Relaxed structures from a DFT study of Cl on O's site in amorphous In-Ga-Zn oxide (In:Ga:Zn = 5:1:6)

They can include metastable forms and reference structures, such as a clean host or a free molecule. Learned potentials proposed many of the starting structures, and made any amorphous part.

A periodic cell (ClGa6In30O89Zn36, charge +1), relaxed in r2SCAN:
162
Lattice="12.7451 0 0 0 12.7451 0 0 0 12.7451" pbc="T T T"
O 6.21 1.558 0.02
O 6.811 4.496 0.159
Ga 2.978 5.138 0.204
O 8.996 12.53 0.208
O 10.54 6.247 0.299
O 1.138 11.509 0.26
O 3.739 3.474 0.534
O 4.796 11 0.547
O 4.163 6.463 0.603
O 9.413 8.924 0.662
O 1.225 1.702 0.843
Zn 8.627 4.021 0.821
Zn 11.356 9.254 0.828
O 1.392 5.689 1.036
Zn 2.961 11.6 1.044
Zn 12.471 2.886 1.139
Zn 12.427 12.546 1.123
Zn 8.976 10.868 1.271
In 5.786 3.081 1.412
O 10.99 11.108 1.379
O 2.579 9.434 1.533
In 9.18 7.016 1.677
O 7.136 7.097 1.747
In 9.363 1.266 1.86
Zn 3.305 7.606 1.857
In 5.703 9.578 1.948
O 11.466 1.26 2.095
O 7.72 2.584 2.14
In 2.638 2.26 2.182
O 9.147 4.973 2.404
O 12.262 8.695 2.512
O 7.67 10.094 2.519
O 2.916 12.644 2.725
O 4.625 2.118 2.86
O 12.292 3.882 2.861
O 2.838 4.221 3.05
In 1.116 5.398 3.208
O 4.819 8.036 3.153
In 1.327 9.449 3.197
O 0.393 11.426 3.172
O 5.927 4.63 3.329
O 9.031 12.38 3.257
Zn 6.241 6.647 3.414
O 2.098 7.294 3.423
In 4.82 0.196 3.549
In 11.021 11.46 3.473
Zn 10.695 4.901 3.587
O 9.689 7.524 3.638
O 5.322 10.939 3.623
In 7.944 3.768 3.857
Zn 7.3 11.534 3.92
O 1.328 1.762 3.958
O 9.669 2.412 3.997
Ga 11.417 8.102 4.004
Zn 8.467 9.062 4.022
Ga 1.521 12.635 3.95
In 11.824 2.121 4.097
O 12.046 6.24 4.113
Ga 4.277 4.26 4.175
O 6.683 0.629 4.584
O 10.389 9.818 4.585
O 11.197 0.203 4.941
Zn 9.15 0.807 4.918
O 7.249 7.507 4.911
In 3.546 7.775 4.918
O 2.472 9.736 4.931
O 9.291 4.883 5.15
Zn 4.288 10.588 5.309
O 4.409 5.794 5.426
Zn 8.942 6.728 5.421
O 1.607 4.917 5.497
O 7.678 10.251 5.49
O 3.985 3.012 5.562
O 12.412 8.405 5.631
O 4.117 12.606 5.631
O 1.327 12.279 5.725
In 1.757 2.823 5.832
O 6.949 3.419 5.883
In 5.619 1.624 6.051
O 12.432 2.643 6.063
In 0.151 6.367 6.061
Zn 6.644 8.629 6.349
O 4.707 8.94 6.323
Zn 12.28 12.458 6.423
Zn 5.688 4.674 6.543
O 2.007 7.439 6.543
In 10.763 9.43 6.644
O 8.733 0.318 6.742
Zn 8.64 4.01 6.734
Ga 8.235 11.308 6.847
O 9.832 7.605 6.884
In 1.352 9.484 6.858
Ga 2.737 12.5 6.891
In 2.957 5.68 7.176
O 12.349 10.61 7.285
O 2.2 1.441 7.526
O 11.873 5.42 7.536
Zn 11.709 3.491 7.616
Cl 6.13 11.632 7.619
O 2.779 10.848 7.716
O 9.743 2.999 7.903
O 9.461 10.535 7.919
O 5.06 1.59 7.983
O 4.622 4.67 8.084
O 11.881 0.355 8.2
O 8.217 5.466 8.226
In 9.929 0.967 8.314
O 1.944 4.214 8.315
Zn 4.527 8.736 8.322
O 6.563 8.482 8.359
In 10.321 6.327 8.493
In 3.485 2.79 8.687
O 3.518 7.118 8.879
Zn 0.74 1.294 8.959
O 0.915 9.027 9.139
Zn 12.371 11.365 9.15
O 12.22 2.841 9.431
In 7.158 6.842 9.424
Zn 8.781 3.89 9.475
Zn 6 1.503 9.599
Zn 9.611 9.742 9.698
Zn 2.443 10.535 9.698
O 1.295 12.159 9.848
Zn 4.178 5.47 9.854
O 10.415 7.931 9.876
O 4.522 10.007 9.9
In 6.421 10.726 9.892
O 7.504 2.704 10.186
O 10.15 4.978 10.203
In 1.932 7.458 10.194
In 0.926 4.193 10.252
O 9.704 0.889 10.351
O 2 2.249 10.408
O 4.743 2.91 10.4
Zn 12.11 8.814 10.43
O 0.254 6.245 10.479
O 11.182 10.66 10.514
O 5.844 5.791 10.658
O 6.424 12.677 10.658
O 8.128 10.207 10.776
Zn 6.267 3.885 11.133
O 2.685 5.294 11.097
In 11.061 2.542 11.216
Zn 9.803 6.548 11.315
O 2.575 9.112 11.336
O 7.964 7.135 11.352
Zn 10.541 12.165 11.6
In 1.361 0.474 11.704
In 8 1.18 11.686
Zn 3.575 2.257 11.769
O 11.984 0.724 11.94
Zn 4.373 9.532 11.882
O 12.416 3.906 12.167
Zn 7.919 8.933 12.178
O 3.404 0.4 12.283
O 12.572 8.39 12.31
Zn 5.281 12.665 12.359
In 12.517 6.113 12.543
O 5.968 8.728 12.643
O 9.482 2.569 12.658
In 6.174 6.56 12.704
Zn 1.315 9.582 12.742

A periodic cell (ClGa6In30O89Zn36, charge +1), relaxed in HSE06:
162
Lattice="12.7451 0 0 0 12.7451 0 0 0 12.7451" pbc="T T T"
O 6.233 1.563 0.031
O 6.792 4.486 0.172
Ga 2.976 5.135 0.211
O 8.999 12.542 0.206
O 10.562 6.293 0.291
O 1.144 11.518 0.264
O 3.743 3.478 0.548
O 4.795 11.005 0.538
O 4.16 6.455 0.611
O 9.396 8.925 0.664
O 1.243 1.718 0.841
Zn 8.611 4.008 0.823
Zn 11.342 9.237 0.844
O 1.384 5.678 1.04
Zn 2.966 11.62 1.047
Zn 12.483 2.889 1.146
Zn 12.412 12.538 1.118
Zn 8.978 10.872 1.274
In 5.791 3.066 1.421
O 10.985 11.102 1.401
O 2.575 9.429 1.538
In 9.188 7.009 1.673
O 7.157 7.054 1.73
In 9.369 1.26 1.866
Zn 3.314 7.607 1.868
In 5.688 9.607 1.954
O 11.463 1.266 2.094
O 7.732 2.58 2.149
In 2.641 2.266 2.186
O 9.163 4.969 2.392
O 12.275 8.697 2.525
O 7.653 10.107 2.515
O 2.913 12.642 2.741
O 4.62 2.098 2.837
O 12.305 3.879 2.873
O 2.829 4.214 3.067
In 1.119 5.398 3.206
O 4.824 8.052 3.153
In 1.333 9.449 3.193
O 0.391 11.415 3.183
O 5.929 4.623 3.343
O 9.037 12.387 3.265
Zn 6.247 6.657 3.397
O 2.106 7.282 3.43
In 11.023 11.452 3.479
In 4.798 0.204 3.582
Zn 10.701 4.894 3.584
O 9.704 7.533 3.619
O 5.31 10.958 3.615
In 7.954 3.771 3.851
Zn 7.291 11.547 3.924
Ga 1.508 12.637 3.943
O 1.327 1.761 3.952
O 9.681 2.418 4.006
Ga 11.428 8.096 4.005
Zn 8.464 9.07 4.011
In 11.83 2.122 4.093
O 12.059 6.234 4.114
Ga 4.275 4.269 4.178
O 6.651 0.636 4.596
O 10.397 9.817 4.588
O 11.219 0.202 4.925
Zn 9.19 0.805 4.925
O 7.264 7.516 4.889
In 3.539 7.769 4.921
O 2.456 9.719 4.931
O 9.277 4.884 5.137
Zn 4.278 10.58 5.299
O 4.396 5.794 5.427
Zn 8.954 6.735 5.404
O 3.981 3.002 5.543
O 1.61 4.906 5.524
O 7.674 10.265 5.483
O 12.412 8.389 5.631
O 4.121 12.595 5.65
O 1.333 12.3 5.718
In 1.758 2.813 5.814
O 6.941 3.425 5.882
In 5.616 1.644 6.054
O 12.441 2.65 6.052
In 0.154 6.361 6.057
Zn 6.635 8.62 6.328
O 4.697 8.934 6.31
Zn 12.288 12.449 6.418
Zn 5.679 4.683 6.542
O 2.002 7.43 6.548
In 10.772 9.413 6.633
Zn 8.634 4.017 6.727
O 8.776 0.298 6.752
Ga 8.249 11.299 6.844
O 9.856 7.591 6.871
In 1.352 9.473 6.857
Ga 2.733 12.502 6.889
In 2.943 5.672 7.183
O 12.352 10.596 7.267
O 2.208 1.449 7.521
O 11.871 5.434 7.529
Zn 11.722 3.504 7.614
Cl 6.153 11.631 7.632
O 2.755 10.851 7.713
O 9.746 3.001 7.891
O 9.458 10.488 7.894
O 5.07 1.608 7.98
O 4.605 4.671 8.077
O 11.882 0.355 8.191
O 8.214 5.465 8.221
In 9.948 0.988 8.315
O 6.551 8.393 8.319
Zn 4.554 8.705 8.329
O 1.956 4.223 8.352
In 10.319 6.332 8.487
In 3.483 2.789 8.687
O 3.493 7.113 8.886
Zn 0.743 1.296 8.963
O 0.903 9.032 9.141
Zn 12.374 11.362 9.135
O 12.217 2.847 9.443
In 7.153 6.812 9.431
Zn 8.792 3.894 9.462
Zn 6.01 1.534 9.599
Zn 9.592 9.74 9.688
Zn 2.436 10.535 9.69
Zn 4.16 5.47 9.857
O 10.414 7.932 9.861
O 4.547 10.001 9.9
In 6.406 10.785 9.911
O 1.288 12.161 9.86
O 7.51 2.723 10.204
O 10.142 5.006 10.184
In 1.918 7.473 10.184
O 9.707 0.914 10.343
In 0.929 4.19 10.267
O 1.986 2.242 10.414
O 4.727 2.907 10.397
Zn 12.09 8.827 10.442
O 0.279 6.243 10.501
O 11.163 10.671 10.491
O 5.829 5.789 10.665
O 6.433 12.708 10.668
O 8.087 10.169 10.753
Zn 6.248 3.883 11.145
O 2.683 5.267 11.114
In 11.08 2.527 11.23
Zn 9.804 6.562 11.308
O 7.95 7.117 11.347
O 2.579 9.11 11.321
Zn 10.536 12.179 11.578
In 1.365 0.469 11.711
In 8.011 1.203 11.694
Zn 3.549 2.278 11.773
O 11.992 0.718 11.941
Zn 4.379 9.527 11.88
O 12.409 3.908 12.166
Zn 7.896 8.911 12.177
O 3.402 0.411 12.279
O 12.575 8.406 12.314
Zn 5.278 12.69 12.369
In 12.526 6.117 12.544
O 9.494 2.57 12.657
In 6.163 6.548 12.712
O 5.953 8.714 12.678
Zn 1.329 9.587 12.737

A periodic cell (ClGa6In30O89Zn36, charge -1), relaxed in r2SCAN:
162
Lattice="12.7451 0 0 0 12.7451 0 0 0 12.7451" pbc="T T T"
O 6.155 1.509 0.015
O 9.576 2.514 0.041
O 6.709 4.481 0.186
Ga 2.963 5.103 0.21
O 8.948 12.499 0.163
O 10.57 6.325 0.299
O 1.139 11.501 0.263
O 3.697 3.426 0.546
O 4.139 6.423 0.636
O 9.361 8.937 0.594
O 4.777 10.957 0.565
O 1.202 1.687 0.815
Zn 8.536 3.956 0.756
Zn 11.32 9.242 0.761
Zn 12.431 2.859 1.121
O 1.388 5.657 1.061
Zn 2.952 11.545 1.079
Zn 12.394 12.531 1.066
Zn 8.945 10.852 1.272
In 5.739 3.046 1.406
O 10.981 11.091 1.358
In 9.127 7.013 1.621
O 2.54 9.406 1.555
O 7.094 7.091 1.746
In 9.337 1.231 1.851
Zn 3.298 7.602 1.861
In 5.711 9.537 1.944
O 11.458 1.204 2.092
O 7.667 2.541 2.121
In 2.595 2.184 2.196
O 9.11 4.941 2.335
O 12.244 8.625 2.408
O 7.662 10.055 2.548
O 2.92 12.629 2.743
O 12.26 3.855 2.843
O 4.595 2.114 2.892
O 2.773 4.119 3.13
In 1.096 5.367 3.231
O 4.813 8.011 3.169
In 1.27 9.371 3.224
O 0.409 11.353 3.25
O 9.011 12.323 3.22
O 5.871 4.611 3.286
Zn 6.221 6.6 3.406
O 2.091 7.256 3.429
In 11.024 11.46 3.446
Zn 10.667 4.899 3.525
In 4.855 0.192 3.561
O 9.662 7.486 3.576
O 5.326 10.928 3.604
In 7.927 3.735 3.823
Ga 11.38 8.086 3.908
O 1.288 1.694 3.951
O 9.6 2.306 3.981
Zn 7.299 11.476 4.016
Ga 1.55 12.564 4.02
In 11.761 2.086 4.071
O 12.021 6.229 4.088
Zn 8.435 9.036 4.055
Ga 4.28 4.163 4.174
O 10.336 9.787 4.493
O 6.694 0.609 4.654
O 11.252 0.17 4.921
Zn 9.093 0.7 4.928
O 7.277 7.443 4.891
In 3.538 7.756 4.924
O 2.512 9.732 4.889
O 9.323 4.829 5.099
Zn 4.301 10.587 5.314
O 4.352 5.75 5.425
Zn 8.986 6.68 5.384
O 12.509 8.514 5.414
O 1.552 4.94 5.518
O 4 2.949 5.616
O 7.577 10.231 5.592
O 4.17 12.57 5.612
In 1.68 2.835 5.755
O 6.924 3.498 5.77
O 1.455 12.28 5.813
O 12.353 2.709 5.986
In 0.087 6.468 6.041
In 5.567 1.504 6.187
Zn 6.618 8.563 6.306
O 4.69 8.937 6.322
Zn 12.356 12.482 6.414
Zn 5.622 4.621 6.525
O 1.979 7.475 6.547
In 10.812 9.448 6.528
Zn 8.609 3.991 6.701
O 10.179 7.458 6.688
O 8.897 12.739 6.682
In 1.427 9.587 6.8
Ga 2.897 12.65 7.049
In 2.892 5.676 7.168
O 12.39 10.61 7.237
Ga 8.02 11.159 7.153
O 1.946 1.561 7.47
Zn 11.735 3.517 7.599
O 12.028 5.438 7.599
O 2.837 10.899 7.731
O 9.806 3.024 7.849
O 9.488 10.264 7.857
O 4.374 0.956 8.006
Cl 7.121 1.853 8.129
O 4.548 4.553 8.067
O 11.807 0.331 8.175
In 9.839 0.956 8.248
O 8.327 5.472 8.21
O 6.529 8.229 8.24
Zn 4.577 8.705 8.341
O 1.905 4.3 8.403
In 10.409 6.331 8.469
In 3.318 2.75 8.685
O 3.508 7.1 8.864
Zn 0.621 1.286 8.958
O 0.908 9.064 9.133
Zn 12.339 11.344 9.109
In 6.577 10.897 9.32
O 12.194 2.846 9.445
In 7.187 6.753 9.446
Zn 8.908 3.908 9.456
Zn 5.491 1.072 9.611
Zn 9.573 9.707 9.694
Zn 2.485 10.567 9.663
Zn 4.131 5.445 9.813
O 4.691 10.082 9.784
O 1.267 12.17 9.813
O 10.429 7.908 9.873
O 10.292 5.012 10.186
In 1.94 7.521 10.171
O 9.676 0.892 10.315
O 4.75 2.75 10.309
In 0.874 4.214 10.287
O 1.969 2.252 10.432
Zn 12.1 8.832 10.406
O 0.304 6.288 10.522
O 11.153 10.66 10.494
O 7.803 3.006 10.631
O 5.792 5.75 10.641
O 7.981 10.1 10.615
O 6.394 12.57 10.679
Zn 6.198 3.839 11.093
O 2.698 5.223 11.115
In 11.017 2.53 11.218
Zn 9.827 6.534 11.297
O 2.673 9.193 11.268
O 7.96 7.058 11.381
In 7.945 1.176 11.635
Zn 10.49 12.168 11.555
In 1.355 0.449 11.685
Zn 4.549 9.638 11.712
Zn 3.561 2.238 11.764
O 11.968 0.699 11.909
Zn 7.858 8.946 12.081
O 3.405 0.361 12.23
O 12.391 3.917 12.171
O 12.611 8.425 12.276
Zn 5.286 12.579 12.372
In 12.536 6.145 12.566
In 6.138 6.531 12.699
O 5.949 8.687 12.651
Zn 1.38 9.577 12.702

A periodic cell (ClGa6In30O89Zn36, charge -1), relaxed in HSE06:
162
Lattice="12.7451 0 0 0 12.7451 0 0 0 12.7451" pbc="T T T"
O 6.189 1.494 0.034
O 9.574 2.511 0.029
O 6.703 4.463 0.188
Ga 2.968 5.079 0.224
O 8.961 12.508 0.167
O 10.594 6.372 0.29
O 1.146 11.512 0.267
O 3.717 3.412 0.57
O 4.135 6.411 0.621
O 9.351 8.935 0.609
O 4.781 10.961 0.55
O 1.233 1.713 0.807
Zn 8.534 3.947 0.768
Zn 11.314 9.219 0.793
Zn 12.452 2.865 1.127
O 1.386 5.643 1.06
Zn 2.965 11.581 1.063
Zn 12.38 12.524 1.065
Zn 8.952 10.857 1.283
In 5.755 3.022 1.41
O 10.986 11.081 1.386
O 2.548 9.395 1.538
In 9.144 7.005 1.629
O 7.121 7.045 1.723
In 9.349 1.23 1.853
Zn 3.308 7.59 1.86
In 5.697 9.564 1.945
O 11.463 1.218 2.085
O 7.686 2.543 2.133
In 2.609 2.193 2.202
O 9.134 4.94 2.33
O 12.259 8.64 2.451
O 7.645 10.069 2.551
O 2.916 12.633 2.748
O 4.6 2.093 2.874
O 12.277 3.856 2.852
O 2.779 4.121 3.135
In 1.106 5.364 3.222
O 4.814 8.021 3.157
In 1.298 9.385 3.194
O 9.026 12.328 3.225
O 5.877 4.609 3.293
O 0.413 11.349 3.259
Zn 6.229 6.61 3.386
O 2.1 7.248 3.431
Zn 10.679 4.895 3.536
In 11.032 11.443 3.46
In 4.836 0.191 3.577
O 9.686 7.493 3.572
O 5.307 10.935 3.596
In 7.939 3.736 3.825
O 1.293 1.705 3.944
Ga 11.399 8.077 3.94
O 9.619 2.314 3.98
Zn 8.441 9.046 4.05
Zn 7.288 11.487 4.024
Ga 1.54 12.576 4.011
In 11.77 2.091 4.065
O 12.049 6.22 4.095
Ga 4.285 4.175 4.178
O 10.353 9.785 4.512
O 6.659 0.604 4.652
O 11.27 0.172 4.902
Zn 9.145 0.696 4.93
O 7.279 7.47 4.864
In 3.536 7.747 4.922
O 2.481 9.708 4.894
O 9.314 4.833 5.094
Zn 4.279 10.578 5.305
O 4.349 5.75 5.43
Zn 8.974 6.683 5.369
O 1.575 4.92 5.536
O 12.463 8.455 5.494
O 4.009 2.943 5.599
O 7.583 10.25 5.602
O 4.165 12.561 5.617
In 1.678 2.821 5.75
O 6.927 3.505 5.758
O 1.458 12.317 5.802
O 12.358 2.722 5.975
In 0.123 6.43 6.041
In 5.553 1.5 6.182
Zn 6.62 8.573 6.297
O 4.683 8.929 6.307
Zn 12.36 12.481 6.41
Zn 5.619 4.61 6.529
In 10.792 9.44 6.549
O 1.991 7.458 6.554
O 8.9 0.019 6.692
Zn 8.604 3.99 6.703
O 10.043 7.508 6.738
In 1.408 9.565 6.804
Ga 2.893 12.655 7.042
In 2.901 5.662 7.176
O 12.387 10.608 7.208
Ga 8.028 11.18 7.157
O 1.95 1.574 7.468
Zn 11.726 3.528 7.598
O 11.968 5.46 7.564
O 2.806 10.901 7.715
O 9.803 3.015 7.849
O 9.507 10.316 7.864
O 4.367 0.967 7.996
Cl 7.113 1.853 8.09
O 4.535 4.546 8.068
O 11.81 0.339 8.17
O 8.294 5.454 8.215
O 6.516 8.172 8.221
In 9.851 0.962 8.253
Zn 4.594 8.686 8.339
O 1.909 4.308 8.424
In 10.366 6.35 8.457
In 3.31 2.749 8.691
O 3.492 7.093 8.883
Zn 0.62 1.294 8.961
O 0.874 9.077 9.117
Zn 12.346 11.342 9.089
In 6.585 10.914 9.331
In 7.165 6.725 9.447
O 12.188 2.86 9.46
Zn 8.909 3.907 9.46
Zn 5.51 1.1 9.594
Zn 9.56 9.717 9.688
Zn 2.497 10.595 9.651
Zn 4.104 5.435 9.834
O 4.708 10.08 9.774
O 1.261 12.171 9.825
O 10.427 7.92 9.863
In 1.917 7.568 10.129
O 10.269 5.051 10.163
O 9.688 0.907 10.312
O 4.732 2.744 10.311
In 0.885 4.201 10.304
O 1.954 2.228 10.424
Zn 12.075 8.853 10.429
O 11.148 10.674 10.478
O 7.781 2.976 10.599
O 5.778 5.74 10.646
O 0.364 6.285 10.551
O 7.966 10.086 10.62
O 6.402 12.589 10.667
Zn 6.195 3.827 11.095
O 2.71 5.103 11.14
In 11.036 2.509 11.234
O 2.668 9.206 11.238
Zn 9.826 6.56 11.292
O 7.943 7.046 11.365
Zn 10.489 12.178 11.54
In 7.958 1.182 11.64
In 1.359 0.445 11.689
Zn 4.554 9.628 11.704
Zn 3.534 2.254 11.767
O 11.979 0.694 11.917
Zn 7.844 8.923 12.084
O 3.405 0.365 12.223
O 12.379 3.919 12.167
O 12.614 8.438 12.287
Zn 5.289 12.591 12.354
In 12.548 6.144 12.564
In 6.135 6.514 12.701
O 5.935 8.671 12.676
Zn 1.393 9.589 12.688
